Relaxed crystal structures

Zr2Mo2C3 (C2/m), relaxed in PBEsol:
{"group": "C2/m", "cell": {"a": 10.901, "b": 3.175, "c": 5.447, "beta": 107.57}, "sites": [["Zr", "4i", 0.3844, 0, 0.1541], ["Mo", "4i", 0.1477, 0, 0.3434], ["C", "2a", 0, 0, 0], ["C", "4i", 0.2479, 0, 0.7481]]}
